Relaxed structures from a DFT study of one Ni atom on free-standing pristine monolayer 1H-MoS2

They can include metastable forms and reference structures, such as a clean host or a free molecule. Learned potentials proposed many of the starting structures, and made any amorphous part.

A slab (Mo27NiS54, net moment 2 μB), relaxed in r2SCAN+rVV10:
82
Lattice="14.2758 8.2421 0 -14.2758 8.2421 0 0 0 17" pbc="T T F"
S 1.584 0.915 6.472
S -3.174 3.661 6.464
S -0.001 3.661 6.464
S 3.171 3.66 6.461
S 6.345 3.664 6.459
S -11.106 6.412 6.464
S -7.932 6.41 6.457
S -4.759 6.411 6.457
S -1.587 6.409 6.459
S 1.584 6.411 6.457
S 4.758 6.41 6.457
S 7.932 6.412 6.464
S 11.106 6.413 6.487
S -9.521 9.159 6.461
S -6.347 9.159 6.457
S -3.171 9.16 6.461
S -0.003 9.159 6.461
S 3.172 9.158 6.457
S 6.346 9.159 6.461
S 9.517 9.157 6.472
S 12.688 9.154 6.487
S -4.758 11.907 6.464
S -1.587 11.907 6.472
S 1.583 11.906 6.464
S 4.756 11.906 6.459
S 7.93 11.903 6.461
S -0.005 14.655 6.487
Mo -3.184 1.838 8.031
Mo 0.01 1.838 8.032
Mo 3.173 1.833 8.024
Mo -7.932 4.579 8.015
Mo -4.761 4.583 8.016
Mo -1.587 4.58 8.02
Mo 1.587 4.582 8.016
Mo 4.758 4.579 8.015
Mo 7.929 4.578 8.02
Mo -12.68 7.333 8.031
Mo -9.514 7.326 8.016
Mo -6.346 7.327 8.013
Mo -3.174 7.326 8.015
Mo -0.001 7.326 8.015
Mo 3.171 7.326 8.013
Mo 6.34 7.326 8.016
Mo 9.505 7.333 8.031
Mo 12.688 7.326 8.02
Mo -7.932 10.074 8.015
Mo -4.762 10.071 8.016
Mo -1.587 10.071 8.023
Mo 1.588 10.071 8.016
Mo 4.757 10.074 8.015
Mo 7.928 10.075 8.024
Mo -3.173 12.809 8.031
Mo -0.001 12.808 8.031
Mo 3.172 12.821 8.02
S 1.593 0.92 9.587
S -1.588 0.979 9.641
S -6.348 3.668 9.574
S -3.18 3.677 9.578
S 0.005 3.676 9.578
S 3.173 3.667 9.574
S 6.342 3.662 9.573
S -11.09 6.409 9.578
S -7.929 6.41 9.571
S -4.761 6.414 9.571
S -1.587 6.413 9.572
S 1.587 6.414 9.571
S 4.754 6.41 9.571
S 7.915 6.409 9.578
S 11.048 6.379 9.641
S -9.513 9.158 9.574
S -6.348 9.155 9.571
S -3.176 9.154 9.574
S 0.002 9.154 9.574
S 3.173 9.155 9.571
S 6.339 9.158 9.574
S 9.508 9.163 9.587
S -4.768 11.894 9.578
S -1.587 11.896 9.587
S 1.594 11.893 9.578
S 4.76 11.904 9.573
S 0.054 14.621 9.641
Ni 12.689 7.326 10.543

A slab (Mo27NiS54, net moment 2 μB), relaxed in r2SCAN+rVV10:
82
Lattice="14.2758 8.2421 0 -14.2758 8.2421 0 0 0 17" pbc="T T F"
S -6.352 3.666 6.604
S -3.17 3.66 6.627
S 3.168 3.66 6.627
S 6.349 3.666 6.604
S -7.947 6.416 6.612
S -4.763 6.411 6.599
S -1.585 6.395 6.612
S 1.583 6.395 6.612
S 4.761 6.411 6.599
S 7.945 6.416 6.612
S -9.523 9.156 6.627
S -6.344 9.161 6.599
S -3.172 9.155 6.599
S -0.001 9.151 6.604
S 3.17 9.155 6.599
S 6.342 9.161 6.599
S 9.52 9.157 6.627
S -4.747 11.915 6.612
S -1.586 11.91 6.627
S 1.584 11.91 6.627
S 4.745 11.915 6.612
S -1.57 0.906 6.726
S 1.568 0.906 6.726
S -0.001 3.628 6.666
S -11.135 6.428 6.666
S 11.133 6.428 6.665
S -0.001 14.673 6.726
Mo -3.202 1.848 8.197
Mo 3.2 1.848 8.197
Mo -7.936 4.581 8.164
Mo -4.769 4.587 8.164
Mo -1.591 4.583 8.191
Mo 1.589 4.583 8.191
Mo 4.767 4.587 8.164
Mo 7.933 4.581 8.164
Mo -9.513 7.328 8.191
Mo -6.347 7.329 8.158
Mo -3.176 7.324 8.158
Mo -0.001 7.322 8.165
Mo 3.174 7.324 8.158
Mo 6.344 7.329 8.158
Mo 9.511 7.328 8.191
Mo -7.92 10.078 8.164
Mo -4.757 10.073 8.158
Mo -1.59 10.061 8.164
Mo 1.588 10.061 8.164
Mo 4.755 10.073 8.158
Mo 7.918 10.078 8.164
Mo -3.175 12.816 8.191
Mo -0.001 12.788 8.197
Mo 3.173 12.816 8.191
Mo -0.001 1.849 8.282
Mo -12.676 7.318 8.282
Mo 12.673 7.318 8.282
S -6.354 3.668 9.719
S -3.201 3.695 9.739
S 3.199 3.695 9.739
S 6.352 3.668 9.719
S -7.917 6.407 9.727
S -4.765 6.419 9.716
S -1.592 6.425 9.727
S 1.59 6.425 9.727
S 4.763 6.418 9.716
S 7.915 6.407 9.727
S -3.178 9.15 9.716
S -0.001 9.149 9.72
S 3.176 9.149 9.716
S -9.477 9.166 9.739
S -6.336 9.158 9.716
S 6.334 9.158 9.716
S 9.474 9.166 9.739
S -4.77 11.894 9.727
S -1.601 11.865 9.739
S 1.599 11.865 9.739
S 4.768 11.894 9.727
S -0.001 3.708 9.779
S -11.065 6.388 9.778
S 11.063 6.388 9.778
S -1.72 0.992 9.881
S 1.718 0.992 9.881
S -0.001 14.5 9.881
Ni -0.001 0.001 10.401

A slab (Mo27NiS54), relaxed in r2SCAN+rVV10:
82
Lattice="14.2758 8.2421 0 -14.2758 8.2421 0 0 0 17" pbc="T T F"
S -1.564 0.907 6.487
S 0.018 3.647 6.487
S -6.324 3.653 6.461
S -3.153 3.651 6.472
S 3.189 3.651 6.472
S -11.087 6.4 6.464
S -7.914 6.4 6.459
S -4.74 6.397 6.461
S -1.568 6.397 6.464
S 1.604 6.397 6.464
S 4.776 6.397 6.461
S 7.951 6.4 6.46
S -12.675 9.149 6.487
S -9.501 9.148 6.464
S -6.327 9.146 6.457
S -3.154 9.147 6.457
S 0.018 9.145 6.459
S 3.19 9.147 6.457
S 6.363 9.146 6.457
S 9.538 9.148 6.464
S -7.915 11.895 6.461
S -4.741 11.895 6.457
S -1.566 11.896 6.461
S 1.602 11.896 6.461
S 4.778 11.894 6.457
S -3.152 14.643 6.464
S 0.018 14.643 6.472
Mo -3.165 1.827 8.031
Mo 0.018 1.82 8.02
Mo -7.913 4.568 8.015
Mo -4.742 4.569 8.023
Mo -1.579 4.574 8.031
Mo 1.615 4.574 8.031
Mo 4.779 4.569 8.023
Mo -9.498 7.314 8.019
Mo -6.326 7.315 8.015
Mo -3.156 7.319 8.016
Mo 0.018 7.316 8.02
Mo 3.192 7.319 8.016
Mo 6.363 7.316 8.015
Mo 9.534 7.315 8.02
Mo -11.074 10.069 8.031
Mo -7.909 10.062 8.016
Mo -4.74 10.063 8.013
Mo -1.568 10.062 8.015
Mo 1.605 10.062 8.015
Mo 4.777 10.062 8.013
Mo 7.945 10.062 8.016
Mo -6.327 12.81 8.015
Mo -3.157 12.807 8.016
Mo 0.018 12.807 8.024
Mo 3.193 12.807 8.016
Mo -1.568 15.545 8.032
Mo 1.605 15.545 8.031
S -3.162 3.657 9.587
S 0.018 3.715 9.641
S 3.198 3.656 9.587
S -7.91 6.398 9.572
S -4.742 6.404 9.574
S -1.574 6.413 9.578
S 1.61 6.413 9.578
S 4.779 6.404 9.574
S 7.947 6.398 9.573
S -12.616 9.115 9.641
S -9.484 9.145 9.578
S -6.323 9.146 9.571
S -3.156 9.15 9.571
S 0.018 9.149 9.573
S 3.192 9.15 9.571
S 6.359 9.146 9.571
S 9.521 9.145 9.578
S 12.653 9.115 9.642
S -7.908 11.894 9.574
S -4.743 11.891 9.571
S -1.571 11.89 9.574
S 1.607 11.89 9.574
S 4.779 11.891 9.571
S 7.944 11.894 9.574
S -3.162 14.63 9.578
S 0.019 14.633 9.587
S 3.199 14.629 9.578
Ni 0.019 1.82 10.543

A slab (Mo27NiS54, net moment 2 μB), relaxed in r2SCAN+rVV10:
82
Lattice="14.2758 8.2421 0 -14.2758 8.2421 0 0 0 17" pbc="T T F"
S -6.342 3.662 6.626
S 3.167 3.662 6.626
S 6.346 3.666 6.599
S -11.117 6.421 6.612
S -7.938 6.414 6.604
S -4.756 6.407 6.626
S 1.582 6.407 6.626
S 4.763 6.414 6.604
S 7.942 6.42 6.612
S 11.103 6.415 6.626
S -3.171 9.142 6.612
S -0.004 9.142 6.612
S -9.533 9.163 6.612
S -6.349 9.158 6.599
S 3.175 9.158 6.599
S 6.358 9.164 6.612
S -4.758 11.902 6.599
S -1.587 11.899 6.604
S 1.583 11.902 6.599
S 4.755 11.908 6.599
S -0.002 14.657 6.626
S -1.587 0.936 6.726
S 1.555 0.933 6.665
S -3.156 3.653 6.726
S -0.018 3.653 6.726
S -1.587 6.375 6.665
S 9.546 9.175 6.665
Mo -4.789 4.596 8.197
Mo 1.614 4.595 8.197
Mo 4.769 4.583 8.163
Mo -9.522 7.328 8.164
Mo -6.355 7.335 8.163
Mo -3.177 7.33 8.191
Mo 0.003 7.33 8.191
Mo 3.181 7.335 8.163
Mo 6.347 7.328 8.164
Mo 9.514 7.321 8.191
Mo -11.099 10.075 8.191
Mo -7.933 10.077 8.157
Mo -4.762 10.072 8.157
Mo -1.587 10.07 8.164
Mo 1.587 10.072 8.157
Mo 4.758 10.077 8.157
Mo 7.924 10.075 8.191
Mo -6.343 12.82 8.157
Mo -3.176 12.809 8.164
Mo 0.002 12.809 8.163
Mo 3.168 12.82 8.157
Mo 6.331 12.825 8.163
Mo -1.587 15.535 8.197
Mo 1.587 15.563 8.191
Mo 0.014 1.823 8.282
Mo -1.587 4.596 8.282
Mo 11.087 10.065 8.282
S 3.213 3.671 9.739
S -7.94 6.415 9.719
S -4.788 6.442 9.739
S 1.613 6.442 9.739
S 4.765 6.415 9.719
S 7.92 6.399 9.727
S -9.503 9.155 9.727
S -6.351 9.166 9.715
S -3.178 9.172 9.727
S 0.004 9.172 9.727
S 3.176 9.166 9.715
S 6.328 9.155 9.727
S -7.922 11.905 9.715
S -4.764 11.897 9.715
S -1.587 11.896 9.719
S 1.59 11.897 9.715
S 4.748 11.905 9.715
S 7.888 11.913 9.738
S -3.187 14.613 9.739
S 0.013 14.613 9.739
S 3.181 14.641 9.727
S -1.587 6.455 9.778
S -12.651 9.135 9.778
S 9.477 9.135 9.778
S -3.306 3.739 9.881
S 0.131 3.739 9.881
S 12.688 9.005 9.881
Ni -1.587 2.748 10.401
